Relaxed structures from a DFT study of N2H4 adsorbed on hydroxylated monoclinic ZrO2(-111), with 4.5 bridging OH per nm²

They can include metastable forms and reference structures, such as a clean host or a free molecule. Learned potentials proposed many of the starting structures, and made any amorphous part.

A slab (H16N2O78Zr36), relaxed in r2SCAN+rVV10 with the first 45 atoms held:
132
Lattice="11.9703 0 0 -4.9808 11.1149 0 0 0 27" pbc="T T F"
H 0.136 2.003 5.001
H 6.455 5.707 5.001
H 0.808 9.414 5
H 7.439 2.711 5.131
H 1.79 6.416 5.131
H -3.862 10.115 5.135
O -0.314 2.757 5.399
O 6.005 6.461 5.4
O 0.357 10.167 5.4
O 7.946 3.331 5.665
O 2.297 7.037 5.664
O -3.355 10.739 5.665
O 10.665 0.424 6.316
O 5.014 4.129 6.315
O -0.636 7.834 6.316
O 4.149 0.677 6.63
O 8.146 0.699 6.563
Zr 9.684 2.355 6.648
O -1.501 4.382 6.631
O 2.496 4.404 6.561
Zr 4.033 6.059 6.648
O -3.155 8.109 6.562
O 4.819 8.087 6.63
Zr -1.617 9.764 6.647
Zr 3.741 2.632 7.046
Zr -1.91 6.337 7.046
Zr 4.411 10.042 7.046
Zr 6.226 0.108 7.101
Zr 0.575 3.813 7.1
Zr 6.894 7.518 7.101
O 1.75 2.014 7.175
O 8.07 5.719 7.178
O 2.42 9.424 7.178
Zr 0.501 0.4 7.405
Zr 6.821 4.106 7.405
Zr 1.17 7.811 7.405
O 5.89 2.14 7.743
O 0.24 5.845 7.743
O 6.559 9.55 7.743
O -0.659 2.231 8.026
O 5.661 5.936 8.027
O 0.011 9.641 8.027
O 8.57 3.07 8.241
O 2.919 6.775 8.241
O -2.731 10.48 8.24
O 3.798 3.01 8.989
O -1.852 6.722 8.986
O 4.465 10.428 8.991
O 6.692 0.197 9.326
O 1.036 3.899 9.314
O 7.351 7.61 9.32
O 0.243 0.318 9.545
O 6.561 4.017 9.546
O 0.911 7.726 9.547
Zr 5.566 2.027 9.844
Zr -0.088 5.736 9.843
Zr 6.218 9.451 9.864
O 4.249 0.464 10.011
O -1.406 4.171 10.003
O 4.91 7.871 10.008
Zr -0.282 2.339 10.164
Zr 6.036 6.048 10.163
Zr 0.392 9.753 10.171
Zr 8.62 3.561 10.255
Zr 2.967 7.259 10.262
Zr -2.679 10.965 10.259
O 9.745 1.734 10.424
O 4.09 5.427 10.417
O -1.556 9.137 10.42
Zr 8.448 0.148 10.608
Zr 2.775 3.863 10.583
Zr -2.878 7.572 10.578
O 1.779 1.873 10.882
O 8.091 5.587 10.874
O 2.446 9.283 10.892
O 7.308 1.994 11.121
O 1.648 5.693 11.111
O -3.994 9.409 11.114
O 4.541 2.879 11.441
O -1.114 6.581 11.441
O 5.21 10.284 11.458
O -0.205 2.866 12.184
O 6.092 6.542 12.191
O 0.439 10.241 12.201
O 8.981 3.695 12.39
O 3.336 7.349 12.392
O -2.299 11.079 12.397
O 8.089 0.042 12.72
O 2.447 3.751 12.693
O -3.206 7.462 12.683
Zr 1.527 1.775 13.014
Zr 7.84 5.497 13.016
Zr 2.196 9.183 13.028
O 0.265 0.185 13.24
Zr 7.752 2.094 13.302
O 6.584 3.89 13.268
Zr 2.114 5.786 13.327
O 0.932 7.581 13.258
Zr -3.544 9.499 13.317
Zr 4.594 3.258 13.379
Zr -1.055 6.973 13.377
Zr 5.255 10.689 13.466
O 9.826 1.576 13.708
Zr -1.35 3.57 13.746
O 4.188 5.218 13.801
Zr 4.967 7.238 13.779
O -1.471 8.927 13.805
Zr -0.675 10.95 13.79
O 5.832 1.496 13.859
O 0.19 5.19 13.871
O 6.532 8.886 13.881
O 3.313 1.764 14.129
O -2.333 5.479 14.118
O 3.992 9.136 14.104
O 0.352 2.534 14.79
O 6.711 6.27 14.769
O 1.068 9.971 14.766
O 2.985 6.831 15.037
O -2.654 10.56 15.039
O 8.654 3.124 15.051
H 7.227 6.937 15.235
H 0.865 3.189 15.277
H 1.608 10.557 15.31
H 1.926 0.242 15.403
H 2.529 7.587 15.425
H 8.195 3.867 15.461
N 5.652 11.057 15.818
H 11.459 0.537 15.893
H 9.3 1.409 15.958
H 5.839 10.165 16.261
N 9.48 0.533 16.452
H 9.713 0.783 17.41

A slab (H16N2O78Zr36), relaxed in r2SCAN+rVV10 with the first 45 atoms held:
132
Lattice="11.9703 0 0 -4.9808 11.1149 0 0 0 27" pbc="T T F"
H 0.136 2.003 5.001
H 6.455 5.707 5.001
H 0.808 9.414 5
H 7.439 2.711 5.131
H 1.79 6.416 5.131
H -3.862 10.115 5.135
O -0.314 2.757 5.399
O 6.005 6.461 5.4
O 0.357 10.167 5.4
O 7.946 3.331 5.665
O 2.297 7.037 5.664
O -3.355 10.739 5.665
O 10.665 0.424 6.316
O 5.014 4.129 6.315
O -0.636 7.834 6.316
O 4.149 0.677 6.63
O 8.146 0.699 6.563
Zr 9.684 2.355 6.648
O -1.501 4.382 6.631
O 2.496 4.404 6.561
Zr 4.033 6.059 6.648
O -3.155 8.109 6.562
O 4.819 8.087 6.63
Zr -1.617 9.764 6.647
Zr 3.741 2.632 7.046
Zr -1.91 6.337 7.046
Zr 4.411 10.042 7.046
Zr 6.226 0.108 7.101
Zr 0.575 3.813 7.1
Zr 6.894 7.518 7.101
O 1.75 2.014 7.175
O 8.07 5.719 7.178
O 2.42 9.424 7.178
Zr 0.501 0.4 7.405
Zr 6.821 4.106 7.405
Zr 1.17 7.811 7.405
O 5.89 2.14 7.743
O 0.24 5.845 7.743
O 6.559 9.55 7.743
O -0.659 2.231 8.026
O 5.661 5.936 8.027
O 0.011 9.641 8.027
O 8.57 3.07 8.241
O 2.919 6.775 8.241
O -2.731 10.48 8.24
O 3.797 3.021 8.976
O -1.861 6.7 8.996
O 4.471 10.429 8.989
O 6.684 0.183 9.307
O 1.024 3.906 9.311
O 7.358 7.596 9.33
O 0.24 0.31 9.544
O 6.568 4.027 9.543
O 0.911 7.725 9.545
Zr 5.565 2.028 9.836
Zr -0.096 5.736 9.846
Zr 6.229 9.444 9.855
O 4.252 0.461 10.025
O 4.919 7.879 10.017
O -1.406 4.164 10.057
Zr -0.272 2.333 10.159
Zr 6.04 6.041 10.177
Zr 0.389 9.744 10.169
Zr 8.614 3.539 10.286
Zr 2.97 7.27 10.256
Zr -2.677 10.957 10.251
O 9.751 1.728 10.441
O 4.089 5.446 10.41
O -1.566 9.124 10.404
Zr 8.423 0.163 10.579
Zr 2.775 3.876 10.565
Zr -2.878 7.559 10.601
O 1.805 1.87 10.843
O 8.098 5.552 10.925
O 2.455 9.292 10.884
O 7.296 1.989 11.074
O 1.65 5.709 11.108
O -3.999 9.401 11.119
O 4.547 2.928 11.405
O -1.106 6.593 11.455
O 5.214 10.309 11.454
O -0.176 2.809 12.177
O 6.086 6.527 12.205
O 0.43 10.174 12.192
O 3.335 7.376 12.394
O -2.3 11.064 12.386
O 8.954 3.621 12.518
O 8.109 0.059 12.689
O 2.451 3.755 12.663
O -3.217 7.451 12.704
Zr 1.563 1.763 12.99
Zr 2.184 9.189 13.027
Zr 7.821 5.47 13.064
O 0.261 0.186 13.241
Zr 4.577 3.257 13.347
Zr 2.142 5.8 13.315
O 0.938 7.585 13.308
Zr -3.55 9.495 13.329
Zr 7.723 2.023 13.391
O 6.581 3.865 13.383
Zr -1.064 6.97 13.395
Zr 5.259 10.721 13.396
O 5.72 1.434 13.637
Zr -1.231 3.586 13.758
O 0.203 5.193 13.843
O 4.177 5.235 13.778
Zr 4.966 7.271 13.793
O -1.476 8.912 13.812
Zr -0.687 10.958 13.774
O 9.818 1.588 13.925
O 6.499 8.932 13.877
O 3.306 1.783 14.136
O -2.34 5.45 14.142
O 3.996 9.197 14.108
O 0.509 2.538 14.713
O 6.69 6.314 14.779
O 1.084 10.035 14.761
O 3.029 6.864 15.031
O -2.661 10.563 15.02
H 1.615 10.682 15.242
H 1.012 3.1 15.311
H 7.2 6.941 15.302
H 1.879 0.217 15.399
H 2.577 7.617 15.429
O 7.712 2.13 15.454
H 6.863 2.372 15.835
H 9.092 3.213 15.899
N 10.087 3.466 16.032
H -0.73 1.892 16.312
H -1.843 4.37 16.49
N 10.676 2.485 16.915
H 9.917 1.908 17.264

A slab (H16N2O78Zr36), relaxed in r2SCAN+rVV10 with the first 45 atoms held:
132
Lattice="11.9703 0 0 -4.9808 11.1149 0 0 0 27" pbc="T T F"
H 0.136 2.003 5.001
H 6.455 5.707 5.001
H 0.808 9.414 5
H 7.439 2.711 5.131
H 1.79 6.416 5.131
H -3.862 10.115 5.135
O -0.314 2.757 5.399
O 6.005 6.461 5.4
O 0.357 10.167 5.4
O 7.946 3.331 5.665
O 2.297 7.037 5.664
O -3.355 10.739 5.665
O 10.665 0.424 6.316
O 5.014 4.129 6.315
O -0.636 7.834 6.316
O 4.149 0.677 6.63
O 8.146 0.699 6.563
Zr 9.684 2.355 6.648
O -1.501 4.382 6.631
O 2.496 4.404 6.561
Zr 4.033 6.059 6.648
O -3.155 8.109 6.562
O 4.819 8.087 6.63
Zr -1.617 9.764 6.647
Zr 3.741 2.632 7.046
Zr -1.91 6.337 7.046
Zr 4.411 10.042 7.046
Zr 6.226 0.108 7.101
Zr 0.575 3.813 7.1
Zr 6.894 7.518 7.101
O 1.75 2.014 7.175
O 8.07 5.719 7.178
O 2.42 9.424 7.178
Zr 0.501 0.4 7.405
Zr 6.821 4.106 7.405
Zr 1.17 7.811 7.405
O 5.89 2.14 7.743
O 0.24 5.845 7.743
O 6.559 9.55 7.743
O -0.659 2.231 8.026
O 5.661 5.936 8.027
O 0.011 9.641 8.027
O 8.57 3.07 8.241
O 2.919 6.775 8.241
O -2.731 10.48 8.24
O 3.798 3.009 8.989
O -1.852 6.722 8.986
O 4.465 10.428 8.991
O 6.692 0.197 9.326
O 1.036 3.899 9.313
O 7.351 7.61 9.32
O 0.243 0.317 9.545
O 6.561 4.017 9.546
O 0.911 7.725 9.547
Zr 5.566 2.027 9.844
Zr -0.088 5.736 9.843
Zr 6.218 9.45 9.864
O 4.249 0.464 10.011
O -1.406 4.171 10.004
O 4.91 7.871 10.008
Zr -0.282 2.339 10.164
Zr 6.035 6.048 10.162
Zr 0.392 9.753 10.171
Zr 8.62 3.561 10.256
Zr 2.967 7.259 10.262
Zr -2.679 10.965 10.26
O 9.744 1.733 10.424
O 4.09 5.427 10.417
O -1.556 9.137 10.42
Zr 8.448 0.148 10.607
Zr 2.775 3.862 10.583
Zr -2.879 7.572 10.579
O 1.779 1.873 10.883
O 8.091 5.587 10.874
O 2.446 9.283 10.892
O 7.308 1.994 11.121
O 1.647 5.692 11.11
O -3.994 9.41 11.114
O 4.54 2.879 11.441
O -1.115 6.581 11.441
O 5.209 10.284 11.458
O -0.205 2.866 12.183
O 6.092 6.542 12.19
O 0.438 10.241 12.201
O 8.981 3.694 12.39
O 3.335 7.347 12.392
O -2.301 11.079 12.398
O 8.089 0.042 12.719
O 2.446 3.751 12.693
O -3.207 7.462 12.683
Zr 1.526 1.775 13.015
Zr 7.84 5.496 13.016
Zr 2.196 9.183 13.027
O 0.264 0.185 13.245
Zr 7.752 2.093 13.302
O 6.584 3.89 13.269
Zr 2.114 5.786 13.327
O 0.932 7.581 13.258
Zr -3.544 9.499 13.319
Zr 4.594 3.257 13.379
Zr -1.055 6.973 13.377
Zr 5.254 10.689 13.466
O 9.826 1.576 13.708
Zr -1.349 3.57 13.747
O 4.187 5.218 13.801
Zr 4.967 7.237 13.777
O -1.471 8.927 13.806
Zr -0.675 10.95 13.791
O 5.832 1.496 13.858
O 0.189 5.19 13.871
O 6.531 8.886 13.883
O 3.313 1.764 14.129
O -2.333 5.479 14.118
O 3.991 9.134 14.102
O 0.352 2.536 14.79
O 6.711 6.27 14.769
O 1.07 9.972 14.766
O 2.984 6.83 15.037
O -2.655 10.559 15.04
O 8.655 3.125 15.051
H 7.226 6.94 15.232
H 0.865 3.193 15.274
H 1.614 10.558 15.306
H 1.922 0.24 15.403
H 2.527 7.587 15.424
H 8.197 3.868 15.461
N 5.6 11.034 15.83
H 9.27 1.409 15.949
H 11.415 0.495 15.95
H 5.752 10.131 16.263
N 9.414 0.52 16.43
H 9.609 0.741 17.403

A slab (H16N2O78Zr36), relaxed in r2SCAN+rVV10 with the first 45 atoms held:
132
Lattice="11.9703 0 0 -4.9808 11.1149 0 0 0 27" pbc="T T F"
H 0.136 2.003 5.001
H 6.455 5.707 5.001
H 0.808 9.414 5
H 7.439 2.711 5.131
H 1.79 6.416 5.131
H -3.862 10.115 5.135
O -0.314 2.757 5.399
O 6.005 6.461 5.4
O 0.357 10.167 5.4
O 7.946 3.331 5.665
O 2.297 7.037 5.664
O -3.355 10.739 5.665
O 10.665 0.424 6.316
O 5.014 4.129 6.315
O -0.636 7.834 6.316
O 4.149 0.677 6.63
O 8.146 0.699 6.563
Zr 9.684 2.355 6.648
O -1.501 4.382 6.631
O 2.496 4.404 6.561
Zr 4.033 6.059 6.648
O -3.155 8.109 6.562
O 4.819 8.087 6.63
Zr -1.617 9.764 6.647
Zr 3.741 2.632 7.046
Zr -1.91 6.337 7.046
Zr 4.411 10.042 7.046
Zr 6.226 0.108 7.101
Zr 0.575 3.813 7.1
Zr 6.894 7.518 7.101
O 1.75 2.014 7.175
O 8.07 5.719 7.178
O 2.42 9.424 7.178
Zr 0.501 0.4 7.405
Zr 6.821 4.106 7.405
Zr 1.17 7.811 7.405
O 5.89 2.14 7.743
O 0.24 5.845 7.743
O 6.559 9.55 7.743
O -0.659 2.231 8.026
O 5.661 5.936 8.027
O 0.011 9.641 8.027
O 8.57 3.07 8.241
O 2.919 6.775 8.241
O -2.731 10.48 8.24
O 3.796 3.015 8.987
O -1.855 6.716 8.988
O 4.468 10.422 8.988
O 6.686 0.197 9.317
O 1.032 3.9 9.316
O 7.356 7.604 9.319
O 0.242 0.316 9.546
O 6.562 4.019 9.546
O 0.91 7.724 9.545
Zr 5.561 2.03 9.844
Zr -0.09 5.735 9.843
Zr 6.233 9.44 9.844
O 4.246 0.465 10.009
O -1.406 4.167 10.018
O 4.917 7.874 10.013
Zr -0.283 2.339 10.169
Zr 6.036 6.044 10.169
Zr 0.386 9.749 10.167
Zr 8.618 3.551 10.267
Zr 2.968 7.264 10.264
Zr -2.681 10.967 10.264
O 9.742 1.724 10.421
O 4.091 5.433 10.418
O -1.56 9.135 10.418
Zr 8.423 0.158 10.585
Zr 2.773 3.867 10.582
Zr -2.876 7.57 10.587
O 1.777 1.877 10.885
O 8.097 5.575 10.89
O 2.445 9.287 10.883
O 7.299 1.993 11.12
O 1.65 5.699 11.11
O -3.999 9.406 11.113
O 4.539 2.891 11.435
O -1.112 6.587 11.44
O 5.214 10.294 11.439
O -0.227 2.833 12.198
O 6.094 6.537 12.197
O 0.44 10.243 12.188
O 8.988 3.645 12.408
O 3.343 7.362 12.394
O -2.302 11.074 12.397
O 8.105 0.051 12.685
O 2.445 3.756 12.688
O -3.206 7.462 12.691
Zr 1.534 1.78 13.025
Zr 7.845 5.482 13.024
Zr 2.182 9.197 13.029
O 0.271 0.181 13.255
Zr 7.759 2.067 13.346
O 6.594 3.88 13.289
Zr 2.116 5.793 13.327
O 0.937 7.586 13.255
Zr -3.528 9.499 13.33
Zr 4.596 3.261 13.373
Zr -1.051 6.969 13.378
Zr 5.277 10.675 13.376
O 5.819 1.499 13.82
O 9.839 1.514 13.83
Zr -1.341 3.547 13.782
O 4.189 5.225 13.797
Zr 4.969 7.239 13.784
O -1.457 8.925 13.801
Zr -0.663 10.952 13.795
O 0.192 5.196 13.867
O 6.517 8.912 13.88
O 3.321 1.77 14.127
O -2.325 5.469 14.11
O 4.001 9.165 14.108
O 1.094 10.023 14.736
O 0.393 2.564 14.77
O 6.718 6.276 14.766
O 2.995 6.846 15.033
O -2.645 10.552 15.033
O 8.673 3.169 15.063
H 1.676 10.676 15.193
H 0.906 3.192 15.29
H 7.224 6.924 15.267
H 1.888 0.194 15.429
H 8.228 3.941 15.432
H 2.538 7.588 15.444
H 8.421 1.448 15.975
H 4.003 10.019 15.96
N 7.92 0.581 16.185
N 3.835 10.691 16.703
H 7.266 0.804 16.929
H 4.716 11.111 16.978
